Relaxed surfaces of Zr2O (P312)

Miller indices refer to the conventional cell with roughly a = 5.6 Å, c = 10.3 Å. A slab's termination, or an adsorbate's site, needn't be the most stable one. Unless it was free, the lattice is the bulk crystal's, which may come from another functional.

A (11-22) slab (30 O and 60 Zr atoms), relaxed in PBEsol:
90
Lattice="9.6916 0 0 0 11.7643 0 0 0 27.2289" pbc="T T F"
O 3.213 6.771 7.7
Zr 3.331 8.674 8.456
O 4.807 10.382 8.526
O 8.062 10.463 8.514
Zr 1.577 2.907 8.599
Zr 4.884 2.928 8.591
Zr 8.087 2.969 8.616
O 6.477 4.511 8.579
O 9.68 4.508 8.579
Zr 0.089 8.869 8.707
Zr 6.458 8.912 8.687
Zr 1.643 6.045 8.845
Zr 4.831 6.062 8.848
Zr 3.345 0.206 8.976
Zr 6.49 0.249 9.001
Zr 9.588 0.231 8.959
Zr 8.084 6.092 8.989
O 3.233 2.302 9.878
O 8.073 8.086 9.957
Zr 3.239 4.302 10.913
Zr 6.466 4.294 10.944
Zr 4.777 10.156 10.909
Zr 8.091 10.158 10.942
Zr 9.687 4.321 10.963
Zr 1.587 10.193 10.997
O 1.618 5.874 11.127
O 4.831 5.877 11.131
O 0.007 0.029 11.179
O 3.202 0.027 11.171
Zr 1.626 1.604 11.306
Zr 3.21 7.481 11.298
Zr 4.79 1.619 11.373
Zr 8.134 1.621 11.38
Zr 6.445 7.444 11.358
Zr 9.682 7.445 11.359
O 8.072 3.687 12.352
O 3.231 9.415 12.409
Zr 1.623 5.631 13.41
Zr 4.831 5.636 13.411
Zr 8.072 5.646 13.395
Zr 3.276 11.458 13.391
Zr 9.623 11.454 13.396
Zr 6.459 11.505 13.471
O 4.847 1.331 13.614
O 8.068 1.331 13.614
O 0.009 7.213 13.614
O 6.447 7.213 13.614
Zr 6.459 2.92 13.758
Zr 3.276 2.968 13.838
Zr 9.623 2.972 13.833
Zr 1.623 8.795 13.819
Zr 4.831 8.79 13.817
Zr 8.072 8.78 13.834
O 3.231 5.01 14.82
O 8.072 10.739 14.876
Zr 8.134 1.041 15.849
Zr 4.79 1.042 15.856
Zr 1.626 1.057 15.923
Zr 3.21 6.945 15.93
Zr 6.445 6.982 15.871
Zr 9.682 6.981 15.87
O 0.007 2.632 16.049
O 3.202 2.634 16.058
O 4.831 8.548 16.098
O 1.618 8.552 16.102
Zr 1.587 4.233 16.232
Zr 4.777 4.27 16.32
Zr 8.091 4.268 16.287
Zr 3.239 10.124 16.316
Zr 6.466 10.131 16.284
Zr 9.687 10.104 16.266
O 8.073 6.339 17.272
O 3.233 0.359 17.351
Zr 6.49 2.412 18.228
Zr 8.084 8.334 18.24
Zr 9.588 2.431 18.27
Zr 3.345 2.455 18.253
Zr 1.643 8.381 18.384
Zr 4.831 8.364 18.381
Zr 6.458 5.514 18.542
Zr 0.089 5.557 18.522
O 6.477 9.915 18.65
O 9.68 9.918 18.65
Zr 1.577 11.519 18.629
Zr 4.884 11.498 18.638
Zr 8.087 11.456 18.613
O 4.807 4.044 18.702
O 8.062 3.963 18.715
Zr 3.331 5.752 18.773
O 3.213 7.655 19.529

A (2-1-12) slab (30 O and 60 Zr atoms), relaxed in PBEsol with the first 32 atoms held:
90
Lattice="9.6916 0 0 0 11.7643 0 0 0 27.3051" pbc="T T F"
Zr 1.616 5.248 11.399
Zr 4.847 5.249 11.397
Zr 8.075 5.249 11.398
Zr 3.275 11.143 11.44
Zr 9.643 11.147 11.433
O 1.615 3.221 12.422
O 4.846 3.221 12.422
O 0 9.103 12.422
O 3.231 9.103 12.422
Zr 1.616 1.194 13.445
Zr 4.847 1.192 13.447
Zr 8.075 1.193 13.446
Zr 3.275 7.063 13.404
Zr 9.643 7.059 13.411
Zr 6.466 7.022 13.478
O 8.076 5.426 13.614
O 3.231 11.449 13.691
Zr 1.62 9.853 13.827
Zr 0.001 3.918 13.858
Zr 3.229 3.918 13.859
Zr 6.462 3.917 13.86
Zr 4.797 9.816 13.894
Zr 8.12 9.813 13.901
O 0 1.89 14.883
O 6.461 1.89 14.883
O 4.846 7.772 14.883
O 8.076 7.772 14.883
Zr 4.797 5.728 15.872
Zr 8.12 5.732 15.865
Zr 0.001 11.626 15.908
Zr 3.229 11.626 15.907
Zr 6.462 11.627 15.906
O 4.879 5.812 7.785
O 0.043 11.687 7.845
Zr 4.88 3.893 8.528
O 8.063 8.111 8.535
Zr 9.605 9.75 8.503
O 3.305 2.321 8.556
Zr 3.23 9.738 8.621
Zr 8.102 3.841 8.67
Zr 1.682 3.852 8.707
Zr 6.456 9.727 8.728
Zr 8.127 0.706 8.922
Zr 1.629 0.767 8.87
Zr 3.293 6.568 8.912
Zr 6.483 6.579 8.88
Zr 4.749 0.7 9.034
Zr 9.614 6.564 9.002
O 0.025 4.577 9.99
O 6.441 4.59 9.954
O 8.132 10.429 9.951
O 4.823 10.457 9.995
Zr 4.79 8.38 10.924
Zr 0.007 2.5 10.966
Zr 3.241 2.546 10.967
Zr 6.461 2.52 10.983
Zr 1.635 8.403 10.976
Zr 8.134 8.36 10.954
O 3.211 6.76 11.136
O 8.061 0.989 11.19
Zr 6.47 11.172 11.369
Zr 1.615 5.686 15.962
O 3.237 4.112 16.096
O 8.095 10.119 16.174
Zr 1.618 2.594 16.316
Zr 4.838 2.586 16.319
Zr 3.238 8.514 16.327
Zr 8.076 2.573 16.356
Zr 6.425 8.499 16.357
Zr 9.605 8.458 16.368
O 1.608 0.524 17.313
O 4.865 0.516 17.344
O 9.66 6.381 17.344
O 3.23 6.455 17.323
Zr 3.261 4.438 18.343
Zr 1.677 10.295 18.288
Zr 6.5 4.375 18.364
Zr 9.616 4.374 18.373
Zr 4.797 10.302 18.439
Zr 7.993 10.325 18.379
Zr 9.66 1.219 18.616
Zr 3.209 1.282 18.624
Zr 1.596 7.181 18.604
Zr 4.849 7.164 18.586
O 8.065 2.638 18.735
Zr 6.44 1.202 18.779
O 3.219 8.753 18.767
Zr 8.161 7.076 18.866
O 8.056 5.173 19.525
O 6.413 11.048 19.535

A (0001) slab (12 O and 24 Zr atoms), relaxed in PBEsol with the first 16 atoms held:
36
Lattice="5.5955 0 0 0 9.6916 0 0 0 25.3484" pbc="T T F"
Zr 4.716 1.62 11.347
Zr 1.834 3.275 11.347
Zr 4.64 4.797 11.347
Zr 1.919 6.466 11.347
Zr 4.632 8.12 11.347
Zr 1.842 9.643 11.347
O 0 0 12.674
O 0 3.231 12.674
O 2.798 4.846 12.674
O 2.798 8.076 12.674
Zr 0.879 1.62 14.002
Zr 3.761 3.275 14.002
Zr 0.955 4.797 14.002
Zr 3.677 6.466 14.002
Zr 0.963 8.12 14.002
Zr 3.753 9.643 14.002
O 2.798 1.616 7.849
O 0 6.461 7.849
Zr 3.678 0.04 8.844
Zr 0.992 1.641 8.844
Zr 3.722 3.166 8.844
Zr 0.881 4.885 8.844
Zr 3.79 6.486 8.844
Zr 0.925 8.012 8.844
O 0 3.231 10.039
O 2.798 8.077 10.039
O 0 3.231 15.315
O 2.798 8.076 15.315
Zr 4.715 1.581 16.508
Zr 1.869 3.293 16.508
Zr 4.607 4.818 16.508
Zr 1.917 6.427 16.508
Zr 4.667 8.138 16.508
Zr 1.81 9.664 16.508
O 0 0 17.491
O 2.798 4.846 17.491

A (10-12) slab (18 O and 36 Zr atoms), relaxed in PBEsol with the first 20 atoms held:
54
Lattice="5.5955 0 0 0 14.1781 0 0 0 25.5012" pbc="T T F"
O 2.798 4.502 10.927
O 0 11.708 11.037
Zr 3.732 2.515 11.279
Zr 0.879 9.63 11.297
O 2.798 0.464 11.572
O 0 7.553 11.572
Zr 4.632 5.51 11.811
Zr 1.865 12.591 11.865
Zr 0.932 1.411 12.457
Zr 3.753 8.489 12.515
O 2.798 6.449 12.751
Zr 1.919 4.379 13.019
Zr 4.662 11.488 13.043
Zr 3.73 0.306 13.638
Zr 0.963 7.448 13.626
O 2.798 12.434 13.93
Zr 4.64 3.238 14.237
Zr 1.866 10.384 14.221
O 0 1.19 14.464
O 2.798 8.396 14.574
O 3.232 0.683 7.593
Zr 0.902 5.757 7.882
Zr 3.648 12.887 7.882
O 5.404 3.942 8.133
O 2.684 10.99 8.103
Zr 4.655 1.849 8.443
Zr 1.945 8.864 8.546
Zr 3.684 4.856 9
Zr 0.934 11.828 9.021
O 0.075 9.762 9.078
Zr 1.926 0.645 9.394
Zr 4.836 7.728 9.479
Zr 3.79 10.715 10.043
Zr 0.949 3.633 10.081
O 0.038 1.574 10.389
Zr 1.823 6.594 10.717
Zr 4.664 13.704 10.683
Zr 3.716 6.299 14.815
Zr 0.917 13.369 14.806
O 2.799 4.282 15.071
O 5.565 11.322 15.103
Zr 1.807 2.241 15.391
Zr 4.654 9.263 15.413
Zr 0.914 5.183 16.066
Zr 3.659 12.21 16.075
O 5.583 3.158 16.345
Zr 4.752 1.016 16.523
Zr 1.891 8.092 16.487
Zr 3.811 4.072 16.99
Zr 0.938 11.071 17.057
O 0.176 8.968 17.377
Zr 2.001 0 17.528
Zr 4.688 7.146 17.612
O 2.39 12.22 17.882

A (0001) slab (12 O and 24 Zr atoms), relaxed in PBEsol:
36
Lattice="5.5955 0 0 0 9.6916 0 0 0 25.3484" pbc="T T F"
O 2.874 8.032 7.75
O 0.043 0.023 7.822
Zr 0.846 1.646 8.841
Zr 3.725 6.457 8.823
Zr 1.033 8.152 8.758
Zr 3.816 9.603 8.771
Zr 3.716 3.248 8.928
Zr 0.902 4.813 8.877
O 0.002 3.235 10.186
O 2.789 8.082 10.223
Zr 1.859 0.025 11.33
Zr 1.865 6.452 11.342
Zr 4.677 8.071 11.332
Zr 4.657 1.616 11.372
Zr 1.852 3.238 11.388
Zr 4.662 4.835 11.39
O 0.014 0.002 12.657
O 2.789 1.617 12.685
O 2.784 4.848 12.692
O 0.009 6.463 12.663
Zr 0.932 1.606 14.007
Zr 3.716 3.225 14.017
Zr 0.939 4.871 14.018
Zr 3.737 6.462 13.976
Zr 0.946 8.084 13.961
Zr 3.731 9.681 13.959
O 0.008 3.236 15.125
O 2.796 8.081 15.162
Zr 4.678 8.094 16.42
Zr 4.668 1.611 16.526
Zr 1.951 6.492 16.507
Zr 1.896 9.659 16.471
Zr 1.765 3.306 16.591
Zr 4.577 4.757 16.578
O 2.755 4.869 17.527
O 5.519 3.187 17.599

A (11-22) slab (30 O and 60 Zr atoms), relaxed in PBEsol with the first 36 atoms held:
90
Lattice="9.6916 0 0 0 11.7643 0 0 0 26.3286" pbc="T T F"
Zr 1.616 5.628 11.025
Zr 4.847 5.629 11.027
Zr 8.075 5.629 11.026
Zr 3.275 11.469 11.014
Zr 9.643 11.473 11.021
Zr 6.466 11.509 11.088
O 4.846 1.331 11.23
O 8.076 1.331 11.23
O 0 7.213 11.23
O 6.461 7.213 11.23
Zr 6.466 2.917 11.371
Zr 3.275 2.957 11.446
Zr 9.643 2.953 11.438
Zr 1.616 8.798 11.434
Zr 4.847 8.797 11.432
Zr 8.075 8.797 11.433
O 3.231 5.008 12.422
O 8.076 10.749 12.498
Zr 4.797 1.039 13.482
Zr 8.12 1.035 13.475
Zr 1.62 1.075 13.549
Zr 0.001 6.96 13.488
Zr 3.229 6.959 13.487
Zr 6.462 6.959 13.486
O 0 2.661 13.691
O 3.231 2.661 13.691
O 1.615 8.544 13.691
O 4.846 8.544 13.691
Zr 1.62 4.247 13.832
Zr 4.797 4.284 13.899
Zr 8.12 4.288 13.907
Zr 0.001 10.127 13.893
Zr 3.229 10.128 13.894
Zr 6.462 10.128 13.895
O 8.076 6.338 14.883
O 3.231 0.315 14.959
O 3.206 2.376 7.767
O 8.059 8.118 7.819
Zr 3.218 4.244 8.543
Zr 8.179 10.017 8.571
O 3.292 11.616 8.643
O 9.661 11.732 8.627
Zr 0.047 4.284 8.716
Zr 6.4 4.262 8.714
O 4.806 5.838 8.653
O 1.646 5.859 8.656
Zr 4.932 10.186 8.749
Zr 1.606 10.221 8.77
Zr 1.655 1.538 8.89
Zr 8.183 1.549 9.043
Zr 4.742 1.601 8.984
Zr 6.49 7.383 8.96
Zr 9.676 7.409 8.959
Zr 3.241 7.412 9.069
O 8.077 3.63 9.96
O 3.238 9.394 10.031
Zr 3.29 2.38 15.929
Zr 9.645 2.373 15.941
Zr 1.627 8.31 15.945
Zr 4.838 8.301 15.95
Zr 8.068 8.278 15.939
Zr 6.466 2.393 16.022
O 4.862 3.98 16.137
O 8.055 3.967 16.132
O 9.664 9.875 16.146
O 6.483 9.875 16.152
Zr 6.463 5.583 16.321
Zr 3.271 5.612 16.391
Zr 9.633 5.62 16.392
Zr 4.837 11.435 16.354
Zr 1.622 11.456 16.368
Zr 8.08 11.466 16.373
O 8.08 1.686 17.436
O 3.224 7.679 17.368
Zr 1.643 3.769 18.325
Zr 8.214 3.771 18.344
Zr 4.748 3.782 18.36
Zr 0.082 9.635 18.355
Zr 3.227 9.665 18.35
Zr 6.363 9.674 18.366
Zr 0.024 1.027 18.723
Zr 3.232 1.03 18.693
Zr 6.432 1.06 18.719
Zr 1.609 6.86 18.668
Zr 4.878 6.938 18.699
Zr 8.082 6.99 18.684
O 3.216 5.31 18.822
O 9.659 5.378 18.804
O 1.632 11.241 18.775
O 4.815 11.262 18.786

A (10-11) slab (18 O and 36 Zr atoms), relaxed in PBEsol with the first 20 atoms held:
54
Lattice="5.5955 0 0 2.7977 11.4268 0 0 0 27.9849" pbc="T T F"
O 5.595 6.632 11.708
Zr 4.664 10.829 11.889
Zr 3.761 7.853 12.231
O 5.595 0.576 12.439
Zr 4.716 4.746 12.603
O 5.595 9.047 12.839
Zr 3.729 1.751 12.988
Zr 7.461 10.143 13.353
Zr 6.475 7.151 13.73
Zr 1.842 4.039 14.115
Zr 0.932 1.065 14.453
O 5.595 5.262 14.634
Zr 4.662 9.459 14.815
O 2.798 2.161 14.965
Zr 3.753 6.444 15.241
O 2.798 10.633 15.365
Zr 4.632 3.393 15.494
Zr 3.732 0.38 15.915
O 2.798 4.577 16.096
Zr 7.462 8.774 16.277
Zr 4.467 1.467 7.711
O 2.744 2.528 8.187
Zr 6.407 9.879 8.219
Zr 1.792 6.881 8.349
O 8.28 11.116 8.409
Zr 1.017 3.683 8.631
Zr 1.767 0.737 8.981
Zr 3.531 9.271 9.343
Zr 4.699 6.199 9.724
Zr 3.731 3.151 10.051
O 2.818 7.332 10.255
Zr 4.628 0.17 10.465
O 5.564 4.255 10.501
Zr 6.603 8.492 10.875
O 2.753 1.288 10.985
Zr 1.833 5.46 11.053
Zr 0.929 2.465 11.52
Zr 6.558 5.814 16.632
O 5.607 9.949 16.814
Zr 1.882 2.661 16.977
O 2.808 6.971 17.296
Zr 3.724 11.077 17.362
Zr 4.625 8.084 17.752
Zr 3.515 4.982 18.128
Zr 4.597 2.011 18.647
Zr 6.562 10.512 18.819
O 2.697 3.15 19.076
Zr 7.335 7.53 19.169
O 0.034 0.025 19.424
Zr 6.353 4.364 19.366
O 5.653 8.693 19.644
Zr 1.711 1.364 19.802
Zr 3.901 9.688 20.091
O 5.806 2.662 20.362

A (10-10) slab (18 O and 36 Zr atoms), relaxed in PBEsol with the first 18 atoms held:
54
Lattice="5.5955 0 0 0 10.3484 0 0 0 27.9283" pbc="T T F"
Zr 0.879 1.328 12.346
Zr 4.716 9.021 12.346
Zr 4.662 3.877 12.35
O 2.798 5.174 12.351
Zr 0.934 6.471 12.35
O 0 0 13.966
Zr 3.753 1.328 14.014
Zr 1.866 3.877 13.965
O 0 5.174 13.966
Zr 3.729 6.471 13.965
Zr 1.842 9.021 14.014
Zr 0.963 1.328 15.537
Zr 4.632 9.021 15.537
O 2.798 0 15.581
O 2.798 2.667 15.581
Zr 4.663 3.877 15.582
Zr 0.932 6.471 15.582
O 2.798 7.681 15.581
Zr 3.852 1.309 7.62
Zr 1.698 3.941 7.614
O 0 5.174 7.575
Zr 3.897 6.408 7.614
Zr 1.743 9.039 7.62
O 2.798 0 9.049
Zr 4.648 3.851 9.108
O 2.798 5.174 9.062
Zr 0.948 6.498 9.108
Zr 0.935 1.317 9.169
Zr 4.661 9.032 9.169
Zr 3.751 1.31 10.682
O 5.585 2.657 10.735
Zr 1.856 3.886 10.731
Zr 3.739 6.462 10.731
O 0.011 7.691 10.735
Zr 1.844 9.039 10.682
O 0 0 10.758
Zr 3.685 1.326 17.2
Zr 1.865 3.895 17.175
O 0 5.174 17.179
Zr 3.731 6.454 17.175
Zr 1.91 9.023 17.2
Zr 4.653 3.935 18.828
Zr 0.943 6.414 18.828
O 2.798 0 18.86
Zr 1.003 1.342 18.894
O 2.798 5.174 18.87
Zr 4.593 9.007 18.894
Zr 3.965 1.3 20.292
Zr 1.737 3.807 20.291
Zr 3.858 6.542 20.291
Zr 1.63 9.048 20.292
O 0 0 20.393
O 5.579 2.699 20.359
O 0.017 7.65 20.359

A (2-1-12) slab (30 O and 60 Zr atoms), relaxed in PBEsol with the first 36 atoms held:
90
Lattice="9.6916 0 0 0 11.7643 0 0 0 26.323" pbc="T T F"
O 0 1.89 11.44
O 6.461 1.89 11.44
O 4.846 7.772 11.44
O 8.076 7.772 11.44
Zr 4.797 5.728 12.429
Zr 8.12 5.732 12.422
Zr 1.62 5.692 12.496
Zr 0.001 11.626 12.465
Zr 3.229 11.626 12.464
Zr 6.462 11.627 12.463
O 3.231 4.095 12.632
O 8.076 10.118 12.709
Zr 6.466 8.522 12.845
Zr 1.616 2.587 12.878
Zr 4.847 2.588 12.876
Zr 8.075 2.587 12.877
Zr 3.275 8.482 12.919
Zr 9.643 8.486 12.912
O 1.615 0.559 13.901
O 4.846 0.559 13.901
O 0 6.442 13.901
O 3.231 6.442 13.901
Zr 3.275 4.401 14.883
Zr 9.643 4.397 14.89
Zr 1.616 10.297 14.924
Zr 4.847 10.295 14.926
Zr 8.075 10.296 14.925
Zr 6.466 4.361 14.957
O 8.076 2.765 15.093
O 3.231 8.788 15.17
Zr 0.001 1.257 15.337
Zr 3.229 1.257 15.338
Zr 6.462 1.256 15.339
Zr 1.62 7.191 15.306
Zr 4.797 7.155 15.373
Zr 8.12 7.151 15.38
O 3.217 6.814 7.546
O 8.084 0.994 7.581
Zr 8.1 8.437 7.564
Zr 3.226 2.537 7.664
Zr 6.459 2.497 7.662
Zr 9.67 2.541 7.662
Zr 1.605 8.392 7.701
Zr 4.832 8.405 7.671
Zr 4.774 5.244 8.01
Zr 8.064 5.235 7.968
Zr 1.671 5.256 8.033
Zr 3.277 11.13 7.988
Zr 9.593 11.158 8.032
Zr 6.526 11.132 8.1
O 1.601 3.241 8.988
O 4.855 3.248 8.99
O 0.003 9.127 8.988
O 3.234 9.087 8.993
Zr 9.615 7.071 9.941
Zr 1.613 1.177 9.985
Zr 4.834 1.195 10.011
Zr 8.08 1.228 9.992
Zr 3.267 7.036 9.972
Zr 6.456 7.075 9.981
O 8.072 5.428 10.155
O 3.234 11.432 10.221
Zr 3.223 3.88 10.428
Zr 6.456 3.921 10.399
Zr 9.69 3.919 10.407
Zr 1.626 9.842 10.377
Zr 8.154 9.815 10.437
Zr 4.783 9.814 10.469
O 4.815 5.056 16.333
O 0.033 10.942 16.345
O 8.105 5.097 16.362
O 6.453 10.938 16.354
Zr 4.755 3.074 17.39
Zr 8.137 3.107 17.391
Zr 3.236 8.938 17.442
Zr 6.478 8.969 17.44
Zr 9.686 8.975 17.451
Zr 1.628 2.951 17.563
Zr 6.435 5.847 17.576
Zr 8.097 11.746 17.614
O 3.281 1.319 17.747
Zr 9.629 5.772 17.737
Zr 1.661 11.609 17.722
Zr 4.877 11.623 17.735
Zr 3.297 5.744 17.806
O 8.088 7.435 17.758
O 0.042 3.882 18.521
O 1.609 9.718 18.542
O 4.864 9.736 18.531
O 3.21 3.879 18.591

A (20-21) slab (30 O and 60 Zr atoms), relaxed in PBEsol with the first 34 atoms held:
90
Lattice="5.5955 0 0 2.7977 21.2566 0 0 0 26.5845" pbc="T T F"
O 5.595 14.377 11.135
O 5.595 1.124 11.35
Zr 4.64 7.667 11.273
Zr 3.732 15.64 11.43
O 2.798 8.971 11.528
Zr 1.865 2.302 11.627
Zr 6.551 10.253 11.878
Zr 7.514 18.124 12.007
Zr 3.73 4.827 12.218
Zr 4.664 12.747 12.411
O 5.595 6.006 12.493
Zr 3.677 20.709 12.613
O 2.798 14.009 12.708
Zr 1.834 7.32 12.755
Zr 6.527 15.272 13.002
O 5.595 8.603 13.101
Zr 4.662 1.934 13.198
Zr 3.761 9.906 13.361
O 2.798 3.197 13.494
Zr 4.64 17.743 13.632
O 5.595 11.2 13.709
Zr 0.934 4.46 13.789
O 2.798 19.047 13.887
Zr 1.865 12.378 13.986
Zr 6.551 20.329 14.237
Zr 4.716 6.943 14.366
Zr 3.73 14.903 14.577
Zr 1.866 1.566 14.77
O 5.595 16.082 14.852
Zr 6.475 9.529 14.972
O 5.595 2.829 15.067
Zr 7.43 17.396 15.114
Zr 3.729 4.091 15.361
O 5.595 18.679 15.46
Zr 1.042 5.977 7.694
O 2.795 7.045 7.849
Zr 7.333 13.953 7.882
Zr 3.821 0.647 8.079
O 5.581 15.066 8.09
Zr 4.472 8.364 8.212
Zr 3.848 16.255 8.394
O 2.805 9.693 8.475
Zr 1.748 3.005 8.616
O 5.592 4.383 8.737
Zr 6.75 10.947 8.68
O 2.836 12.401 8.91
Zr 7.3 18.946 9.031
Zr 3.72 5.503 9.064
O 5.577 20.272 9.095
Zr 4.644 13.487 9.278
Zr 0.934 0.152 9.488
Zr 1.855 8.05 9.64
Zr 6.55 16.02 9.857
Zr 4.69 2.677 10.048
O 2.8 17.212 10.058
Zr 3.726 10.649 10.229
O 2.824 3.91 10.337
Zr 4.645 18.519 10.343
Zr 0.937 5.18 10.667
O 2.822 19.773 10.744
Zr 1.865 13.135 10.84
Zr 6.572 21.089 11.012
Zr 4.641 12.019 15.537
Zr 3.751 19.956 15.764
O 2.778 13.293 15.871
Zr 1.888 6.576 15.954
O 2.796 0.033 16.113
Zr 6.523 14.53 16.169
O 5.624 7.873 16.254
Zr 4.606 1.232 16.36
Zr 3.782 9.086 16.645
Zr 4.728 16.96 16.754
Zr 0.989 3.707 16.931
Zr 1.857 11.683 17.129
O 2.845 4.877 17.262
Zr 6.441 19.599 17.32
Zr 4.703 6.224 17.437
O 5.614 12.819 17.472
Zr 3.876 14.121 17.603
Zr 1.677 0.842 17.874
O 2.826 7.371 17.904
Zr 6.707 8.844 17.976
O 5.605 2.144 18.082
Zr 7.476 16.866 18.122
O 2.779 10.134 18.339
Zr 3.895 3.315 18.381
Zr 4.556 11.183 18.502
O 5.612 18.023 18.452
Zr 3.8 19.068 18.73
Zr 1.724 5.882 18.912

A (21-32) slab (36 O and 72 Zr atoms), relaxed in PBEsol with the first 40 atoms held:
108
Lattice="11.7643 0 0 -5.3228 13.8142 0 0 0 25.0812" pbc="T T F"
Zr -0.617 9.568 10.615
Zr 7.91 2.67 10.675
Zr -0.714 2.317 10.953
Zr 2.523 9.284 10.964
O 3.221 11.44 11.106
Zr 3.918 13.596 11.248
Zr 0.71 6.751 11.251
O 8.087 6.516 11.421
O -0.315 13.477 11.367
Zr 3.854 6.395 11.538
Zr -4.702 13.304 11.6
O 1.331 1.646 11.682
O 4.551 8.553 11.682
Zr 5.248 10.712 11.824
Zr 2.08 3.784 11.851
Zr 5.186 3.508 12.116
Zr -3.411 10.442 12.095
Zr 3.375 0.907 12.341
O -2.661 12.573 12.257
Zr 6.58 7.823 12.402
Zr 6.515 0.623 12.69
Zr -2.044 7.47 12.68
O 7.213 2.779 12.833
Zr 7.91 4.935 12.975
Zr -0.621 11.904 12.978
O 3.677 4.816 13.094
O 6.757 11.669 13.147
Zr -0.71 4.643 13.326
Zr 2.523 11.548 13.264
O 0 6.799 13.408
O 3.221 13.706 13.408
Zr 9.24 2.051 13.551
Zr 0.75 8.937 13.577
Zr 0.581 1.781 13.822
Zr 3.855 8.662 13.842
O 1.331 3.912 13.984
Zr 2.044 6.06 14.068
Zr 5.249 12.977 14.128
Zr 5.185 5.777 14.417
Zr -3.375 12.624 14.406
O 6.073 1.008 7.585
Zr 8.33 5.878 7.736
Zr -0.089 12.869 7.72
Zr 6.687 3.047 7.896
Zr -1.793 10.087 7.89
O -1.376 5.134 8.097
O 1.856 12.028 8.146
Zr 9.746 3.011 8.248
O 2.331 3.247 8.193
Zr 1.108 9.919 8.153
O 5.4 10.057 8.216
Zr 7.942 0.349 8.481
Zr -0.641 7.206 8.472
O -0.049 2.135 8.676
Zr 2.482 7 8.811
Zr 11.126 0.033 8.884
Zr 0.696 4.356 8.866
Zr 3.873 11.251 8.941
Zr 3.883 4.126 9.137
Zr 7.035 10.842 9.15
O 4.481 6.287 9.349
Zr 2.007 1.632 9.52
Zr 5.189 8.413 9.497
O 0.972 8.303 9.63
O 9.444 1.335 9.692
Zr 5.243 1.218 9.809
O 5.89 3.436 9.928
Zr 8.425 8.123 9.868
O -2.658 10.337 9.918
Zr 6.551 5.578 10.08
Zr -1.95 12.471 10.114
Zr 9.67 5.261 10.363
Zr 1.199 12.172 10.422
O -1.311 7.407 10.58
O 5.88 7.918 14.538
Zr 3.381 3.214 14.701
Zr 6.555 10.081 14.672
O -0.976 3.042 14.895
O 2.378 9.973 14.855
Zr 6.592 2.9 15.006
Zr -1.945 9.795 15.089
O -1.347 11.953 15.105
O 7.201 5.053 15.156
Zr 4.739 0.258 15.338
Zr 7.897 7.183 15.299
Zr 7.834 0.055 15.627
Zr -0.783 6.993 15.582
Zr 0.666 11.157 15.714
Zr 9.246 4.304 15.792
O 0.144 9.009 15.812
Zr 0.74 3.948 16.097
Zr 3.921 10.947 16.06
Zr 10.609 1.404 16.332
Zr 2.132 8.214 16.283
O 4.559 13.104 16.411
O 6.291 1.322 16.473
O -2.352 8.175 16.503
Zr 1.918 1.133 16.578
Zr 5.237 8.133 16.658
Zr 6.615 12.334 16.89
O 2.727 3.269 16.998
Zr 3.607 5.364 16.96
O 5.932 10.25 16.989
Zr 6.413 5.325 17.22
Zr -2.07 12.299 17.168
Zr 7.998 9.46 17.341
Zr 4.712 2.405 17.36
O 3.733 0.516 17.554

A (11-21) slab (24 O and 48 Zr atoms), relaxed in PBEsol with the first 34 atoms held:
72
Lattice="9.6916 0 0 -4.8458 10.7199 0 0 0 27.1117" pbc="T T F"
Zr -3.23 7.221 11.418
Zr 0.001 7.22 11.416
Zr 3.229 7.22 11.417
O 8.076 3.305 11.509
Zr -1.571 9.917 11.622
Zr 4.797 9.919 11.63
Zr 1.62 9.939 11.703
O 4.846 0.73 12.205
O 8.076 0.73 12.205
Zr 6.466 2.241 12.708
Zr -0.049 2.261 12.781
Zr 3.275 2.263 12.789
O 3.231 8.875 12.902
Zr -1.617 4.96 12.994
Zr 1.616 4.96 12.993
Zr 4.847 4.96 12.995
O 0 6.455 13.556
O 6.461 6.455 13.556
Zr -1.617 7.95 14.117
Zr 1.616 7.951 14.119
Zr 4.847 7.95 14.117
O 3.231 4.035 14.21
Zr -0.049 10.649 14.331
Zr 3.275 10.647 14.323
Zr -3.226 10.669 14.404
O 0 1.46 14.906
O 3.231 1.46 14.906
Zr 1.62 2.971 15.408
Zr 4.797 2.991 15.482
Zr 8.12 2.993 15.49
O -1.615 9.605 15.602
Zr 0.001 5.69 15.696
Zr 3.229 5.69 15.695
Zr 6.462 5.69 15.693
O 3.231 7.298 7.665
Zr -1.614 6.475 8.818
Zr 1.671 6.527 8.781
Zr 4.816 6.531 8.789
Zr 3.341 9.037 8.882
Zr 0.086 9.211 9.141
Zr -3.22 9.26 9.142
O 3.23 0.076 9.326
O 4.793 10.69 9.332
Zr 1.643 1.438 10.135
Zr 4.766 1.443 10.102
Zr 8.176 1.432 10.121
O -1.612 8.165 10.201
Zr 6.483 4.247 10.344
Zr 0.017 4.225 10.351
Zr 3.244 4.264 10.373
O 1.607 5.728 10.837
O 4.862 5.736 10.844
O 1.59 7.188 16.29
O 4.887 7.174 16.281
Zr 3.255 8.661 16.688
O -1.6 4.733 16.924
Zr -3.156 8.721 16.92
Zr -0.017 8.734 16.908
Zr -0.081 0.75 16.997
Zr 3.328 0.775 16.983
Zr 6.493 0.76 16.951
O 8.082 2.117 17.777
O 4.807 2.227 17.751
Zr 0.138 3.703 17.948
Zr 6.475 3.658 17.97
Zr 3.359 3.886 18.244
Zr -1.588 6.437 18.352
Zr 1.682 6.473 18.385
Zr 4.847 6.455 18.382
O -3.187 7.633 18.765
O 0.017 7.634 18.76
O 3.243 5.612 19.437
